Relaxed crystal structures

Pb2HfTiO6 (R3), relaxed in r2SCAN:
{"group": "R3", "cell": {"a": 5.713, "c": 14.161}, "sites": [["Pb", "3a", 0, 0, 0.283], ["Pb", "3a", 0, 0, 0.7799], ["Hf", "3a", 0, 0, 0.0132], ["Ti", "3a", 0, 0, 0.5138], ["O", "9b", 0.1645, 0.3519, 0.0837], ["O", "9b", 0.6662, 0.8426, 0.5794]]}

PbHfTiSnO6 (R3m), relaxed in r2SCAN:
{"group": "R3m", "cell": {"a": 5.731, "c": 14.196}, "sites": [["Pb", "3a", 0, 0, 0], ["Hf", "3a", 0, 0, 0.2299], ["Ti", "3a", 0, 0, 0.7354], ["Sn", "3a", 0, 0, 0.5164], ["O", "9b", 0.1671, 0.8329, 0.7957], ["O", "9b", 0.1791, 0.8209, 0.2964]]}

TlBiHfTiO6 (R3m), relaxed in r2SCAN:
{"group": "R3m", "cell": {"a": 5.796, "c": 14.33}, "sites": [["Tl", "3a", 0, 0, 0], ["Bi", "3a", 0, 0, 0.4601], ["Hf", "3a", 0, 0, 0.7602], ["Ti", "3a", 0, 0, 0.2423], ["O", "9b", 0.155, 0.845, 0.3556], ["O", "9b", 0.1712, 0.8288, 0.8492]]}

Pb2HfGeO6 (R3m), relaxed in r2SCAN:
{"group": "R3m", "cell": {"a": 5.62, "c": 13.843}, "sites": [["Pb", "3a", 0, 0, 0.273], ["Pb", "3a", 0, 0, 0.7748], ["Hf", "3a", 0, 0, 0.0128], ["Ge", "3a", 0, 0, 0.5109], ["O", "9b", 0.1764, 0.3528, 0.0925], ["O", "9b", 0.6742, 0.8371, 0.5847]]}

Pb2HfTiO6 (Pc), relaxed in r2SCAN:
{"group": "Pc", "cell": {"a": 7.957, "b": 5.775, "c": 5.916, "beta": 90.29}, "sites": [["Pb", "2a", 0.245, 0.7492, 0.065], ["Pb", "2a", 0.7268, 0.7479, 0.0649], ["Hf", "2a", 0.9942, 0.2496, 0.0114], ["Ti", "2a", 0.4942, 0.249, 0.0363], ["O", "2a", 0.2581, 0.265, -0.0301], ["O", "2a", 0.7353, 0.238, -0.0312], ["O", "2a", 0.9932, 0.5184, 0.228], ["O", "2a", 0.01, -0.0065, 0.2398], ["O", "2a", 0.5054, 0.4985, 0.226], ["O", "2a", 0.4919, 0.999, 0.2249]]}

AgBiHfTiO6 (R3), relaxed in r2SCAN:
{"group": "R3", "cell": {"a": 5.651, "c": 13.82}, "sites": [["Bi", "3a", 0, 0, 0.29], ["Ag", "3a", 0, 0, 0.7619], ["Hf", "3a", 0, 0, 0.0056], ["Ti", "3a", 0, 0, 0.5154], ["O", "9b", 0.1129, 0.3604, 0.0753], ["O", "9b", 0.6755, 0.9049, 0.5802]]}

Pb2HfTiO6 (P21/c), relaxed in r2SCAN:
{"group": "P2_1/c", "cell": {"a": 8.018, "b": 5.743, "c": 11.462, "beta": 89.89}, "sites": [["Pb", "4e", -0.0035, 0.7025, 0.1282], ["Pb", "4e", 0.5025, 0.7084, 0.131], ["Hf", "4e", 0.25, 0.2388, 0.1221], ["Ti", "4e", 0.7504, 0.237, 0.1237], ["O", "4e", 0.9932, 0.2667, 0.1455], ["O", "4e", 0.5069, 0.2808, 0.1086], ["O", "4e", 0.268, 0.0176, 0.2602], ["O", "4e", 0.7308, 0.0266, 0.2529], ["O", "4e", 0.223, 0.5053, 0.9979], ["O", "4e", 0.2371, 0.993, 0.9938]]}

Pb2HfTiO6 (R3), relaxed in r2SCAN:
{"group": "R3", "cell": {"a": 5.332, "c": 20.519}, "sites": [["Pb", "3a", 0, 0, 0.122], ["Pb", "3a", 0, 0, 0.9046], ["Hf", "3a", 0, 0, 0.3471], ["Ti", "3a", 0, 0, 0.6797], ["O", "9b", 0.3712, 0.0152, 0.0666], ["O", "9b", 0.643, 0.0143, 0.9603]]}
